Relaxed structures: Fm-3m LiI(111) on P63/mmc Li3P(0001)

2 cells of LiI(111) on 2 of Li3P(0001), with [1-10] along [11-20]; the film is strained by +0.0% and +0.0% in the plane and +0.1% along its normal. The learned potential PET-MAD placed the film on the substrate, for up to three pairs of terminations. DFT then relaxed up to 6 Å on each side of the interface, with the rest of the substrate held and the rest of the film rigid, and the same atoms of each slab alone.

The interface (12 I, 48 Li and 12 P atoms), relaxed in r2SCAN+rVV10:
72
Lattice="4.221 0 0 0 7.3111 0 0 0 56" pbc="T T F"
Li 2.112 1.22 7.301
Li 0.001 4.876 7.301
P 4.22 2.437 8.435
P 2.11 6.093 8.435
Li 0 0 8.548
Li 2.11 3.655 8.548
Li 2.109 1.218 9.724
Li 4.219 4.874 9.724
Li 4.219 2.437 10.96
Li 2.108 6.093 10.96
Li 0 0 12.198
P 2.111 1.219 12.198
Li 2.111 3.656 12.198
P 0 4.874 12.198
Li 0 2.437 13.449
Li 2.111 6.093 13.449
Li 2.111 1.219 14.714
Li 0 4.874 14.714
Li 0 0 15.965
P 0 2.437 15.965
Li 2.111 3.656 15.965
P 2.111 6.093 15.965
Li 2.111 1.219 17.216
Li 0 4.874 17.216
Li 0 2.437 18.481
Li 2.111 6.093 18.481
Li 0 0 19.732
P 2.111 1.219 19.732
Li 2.111 3.656 19.732
P 0 4.874 19.732
Li 0 2.437 20.983
Li 2.111 6.093 20.983
Li 2.111 1.219 22.248
Li 0 4.874 22.248
P 4.22 2.43 23.487
Li 2.11 3.66 23.465
P 2.109 6.093 23.492
Li 4.22 7.305 23.481
Li 2.108 1.205 24.717
Li 4.22 4.893 24.729
Li 4.218 2.314 25.993
Li 2.109 6.201 26.08
Li 2.108 3.654 26.807
P 2.107 1.271 27.247
P 4.219 4.871 27.181
Li 4.218 7.292 27.512
Li 4.219 2.764 28.431
Li 2.109 5.436 28.619
Li 2.103 1.084 29.638
I 2.096 3.521 30.902
I 4.21 7.122 30.891
Li 4.205 2.296 32.565
Li 2.094 5.887 32.698
I 2.095 1.047 34.313
I 4.205 4.702 34.338
Li 2.094 3.484 36.054
Li 4.204 7.14 36.054
I 4.204 2.266 37.779
I 2.094 5.921 37.779
Li 2.094 1.047 39.503
Li 4.204 4.703 39.503
I 2.094 3.484 41.228
I 4.204 7.14 41.228
Li 4.204 2.266 42.952
Li 2.094 5.921 42.952
I 2.096 1.043 44.614
I 4.209 4.703 44.679
Li 4.2 7.232 46.276
Li 2.094 3.37 46.469
I 4.206 2.176 48.052
I 2.099 6.013 48.124
Li 4.214 4.635 48.843

The strained slab of Fm-3m LiI(111) alone (12 I and 12 Li atoms), relaxed in r2SCAN+rVV10:
24
Lattice="4.221 0 0 0 7.3111 0 0 0 32" pbc="T T F"
Li 2.078 1.092 6.665
I 2.087 3.549 7.448
I 4.19 7.012 7.364
Li 4.199 2.393 9.045
Li 2.086 5.825 9.221
I 2.08 1.027 10.819
I 4.193 4.697 10.889
Li 2.086 3.476 12.546
Li 4.197 7.131 12.546
I 4.197 2.257 14.271
I 2.086 5.913 14.271
Li 2.086 1.039 15.995
Li 4.197 4.694 15.995
I 2.086 3.476 17.72
I 4.197 7.131 17.72
Li 4.197 2.257 19.444
Li 2.086 5.913 19.444
I 2.088 1.035 21.106
I 4.202 4.694 21.171
Li 4.192 7.224 22.767
Li 2.087 3.361 22.961
I 4.199 2.167 24.544
I 2.092 6.004 24.616
Li 4.207 4.626 25.334

The interface (12 I, 48 Li and 12 P atoms), relaxed in r2SCAN+rVV10:
72
Lattice="4.221 0 0 0 7.3111 0 0 0 57.6" pbc="T T F"
Li 2.112 1.22 6.873
Li 0.001 4.876 6.873
P 4.22 2.437 8.008
P 2.11 6.093 8.008
Li 0 0 8.121
Li 2.11 3.655 8.121
Li 2.109 1.218 9.297
Li 4.219 4.874 9.297
Li 4.219 2.437 10.533
Li 2.108 6.093 10.533
Li 0 0 11.771
P 2.111 1.219 11.771
Li 2.111 3.656 11.771
P 0 4.874 11.771
Li 0 2.437 13.022
Li 2.111 6.093 13.022
Li 2.111 1.219 14.286
Li 0 4.874 14.286
Li 0 0 15.538
P 0 2.437 15.538
Li 2.111 3.656 15.538
P 2.111 6.093 15.538
Li 2.111 1.219 16.789
Li 0 4.874 16.789
Li 0 2.437 18.053
Li 2.111 6.093 18.053
Li 0 0 19.304
P 2.111 1.219 19.304
Li 2.111 3.656 19.304
P 0 4.874 19.304
Li 0 2.437 20.556
Li 2.111 6.093 20.556
Li 2.111 1.219 21.82
Li 0 4.874 21.82
P 2.11 6.09 23.049
P 4.221 2.43 23.064
Li 2.11 3.654 23.067
Li 4.221 7.307 23.06
Li 2.11 1.207 24.322
Li 4.221 4.875 24.306
Li 2.109 6.097 25.544
Li 4.221 2.419 25.556
Li 2.109 3.647 26.72
P 4.221 4.871 26.808
Li 4.219 7.303 26.824
P 2.108 1.208 26.887
Li 4.216 2.487 27.979
Li 2.109 6.016 27.971
I 2.167 3.855 30.406
Li 0.058 2.777 31.799
Li 2.181 5.724 32.332
I 2.184 1.004 33.52
I 0.07 4.706 33.911
Li 0.069 7.242 35.369
Li 2.181 3.46 35.528
I 0.07 2.274 37.177
I 2.181 5.93 37.177
Li 2.181 1.056 38.901
Li 0.07 4.711 38.901
I 2.181 3.493 40.625
I 0.07 7.148 40.625
Li 0.07 2.274 42.35
Li 2.181 5.93 42.35
I 2.181 1.056 44.074
I 0.07 4.711 44.074
Li 0.069 7.25 45.75
Li 2.177 3.392 45.878
I 2.185 5.93 47.315
I 0.064 2.289 47.672
Li 0.078 4.882 48.847
Li 2.202 0.307 49.585
I 0.088 6.59 50.927

The strained slab of Fm-3m LiI(111) alone (12 I and 12 Li atoms), relaxed in r2SCAN+rVV10:
24
Lattice="4.221 0 0 0 7.3111 0 0 0 34.56" pbc="T T F"
I 2.182 4.104 6.974
Li 0.071 3.081 8.308
Li 2.177 5.811 9.065
I 2.182 1.087 10.237
I 0.068 4.758 10.593
Li 0.076 0.007 12.016
Li 2.18 3.472 12.181
I 0.07 2.312 13.835
I 2.18 5.967 13.835
Li 2.18 1.093 15.56
Li 0.07 4.748 15.56
I 2.18 3.53 17.284
I 0.07 7.186 17.284
Li 0.07 2.312 19.008
Li 2.18 5.967 19.008
I 2.18 1.093 20.733
I 0.07 4.748 20.733
Li 0.068 7.288 22.409
Li 2.176 3.429 22.537
I 2.184 5.968 23.974
I 0.063 2.326 24.331
Li 0.077 4.919 25.506
Li 2.201 0.344 26.244
I 0.087 6.628 27.585
